Relaxed crystal structures

CsAgF2 (P4/mmm), relaxed in r2SCAN:
{"group": "P4/mmm", "cell": {"a": 4.638, "c": 3.957}, "sites": [["Ag", "1a", 0, 0, 0], ["Cs", "1d", 0.5, 0.5, 0.5], ["F", "2f", 0, 0.5, 0]]}

Ba3AgHBrF3 (Imm2), relaxed in r2SCAN:
{"group": "Imm2", "cell": {"a": 4.444, "b": 4.445, "c": 21.786}, "sites": [["Ba", "2a", 0, 0, 0], ["Ba", "2a", 0, 0, 0.637], ["Ba", "2a", 0, 0, 0.3609], ["Ag", "2a", 0, 0, 0.2041], ["Br", "2a", 0, 0, 0.8013], ["F", "2b", 0, 0.5, 0.0682], ["F", "2b", 0, 0.5, 0.5684], ["F", "2b", 0, 0.5, 0.4295], ["H", "2b", 0, 0.5, 0.9288]]}

Ca3AgHClF3 (Imm2), relaxed in r2SCAN:
{"group": "Imm2", "cell": {"a": 3.782, "b": 3.776, "c": 22.164}, "sites": [["Ca", "2a", 0, 0, 0], ["Ca", "2a", 0, 0, 0.622], ["Ca", "2a", 0, 0, 0.378], ["Ag", "2a", 0, 0, 0.203], ["Cl", "2a", 0, 0, 0.8238], ["F", "2b", 0, 0.5, 0.0609], ["F", "2b", 0, 0.5, 0.5614], ["F", "2b", 0, 0.5, 0.4388], ["H", "2b", 0, 0.5, 0.9381]]}

Sr3AgHClF3 (Imm2), relaxed in r2SCAN:
{"group": "Imm2", "cell": {"a": 4.065, "b": 4.059, "c": 22.084}, "sites": [["Sr", "2a", 0, 0, 0], ["Sr", "2a", 0, 0, 0.63], ["Sr", "2a", 0, 0, 0.3696], ["Ag", "2a", 0, 0, 0.2091], ["Cl", "2a", 0, 0, 0.819], ["F", "2b", 0, 0.5, 0.0661], ["F", "2b", 0, 0.5, 0.566], ["F", "2b", 0, 0.5, 0.4354], ["H", "2b", 0, 0.5, 0.9352]]}

Sr3AgHBrF3 (Imm2), relaxed in r2SCAN:
{"group": "Imm2", "cell": {"a": 4.1, "b": 4.095, "c": 22.262}, "sites": [["Sr", "2a", 0, 0, 0], ["Sr", "2a", 0, 0, 0.6277], ["Sr", "2a", 0, 0, 0.3712], ["Ag", "2a", 0, 0, 0.2049], ["Br", "2a", 0, 0, 0.8101], ["F", "2b", 0, 0.5, 0.0635], ["F", "2b", 0, 0.5, 0.5636], ["F", "2b", 0, 0.5, 0.4348], ["H", "2b", 0, 0.5, 0.9342]]}

Sr3AgHBrF3 (Imm2), relaxed in HSEsol:
{"group": "Imm2", "cell": {"a": 4.056, "b": 4.046, "c": 22.227}, "sites": [["Sr", "2a", 0, 0, 0], ["Sr", "2a", 0, 0, 0.6267], ["Sr", "2a", 0, 0, 0.3723], ["Ag", "2a", 0, 0, 0.206], ["Br", "2a", 0, 0, 0.812], ["F", "2b", 0, 0.5, 0.0633], ["F", "2b", 0, 0.5, 0.5635], ["F", "2b", 0, 0.5, 0.4356], ["H", "2b", 0, 0.5, 0.9347]]}

Sr3AgHBrF3 (Pmmn), relaxed in r2SCAN:
{"group": "Pmmn", "origin": 2, "cell": {"a": 4.08, "b": 4.071, "c": 21.734}, "sites": [["Ag", "2a", 0.25, 0.25, 0.0251], ["Sr", "2a", 0.25, 0.25, 0.8796], ["Sr", "2a", 0.25, 0.25, 0.2519], ["Sr", "2a", 0.25, 0.25, 0.6156], ["Br", "2a", 0.25, 0.25, 0.4441], ["F", "2b", 0.25, 0.75, 0.1856], ["F", "2b", 0.25, 0.75, 0.8144], ["F", "2b", 0.25, 0.75, 0.6819], ["H", "2b", 0.25, 0.75, 0.3187]]}
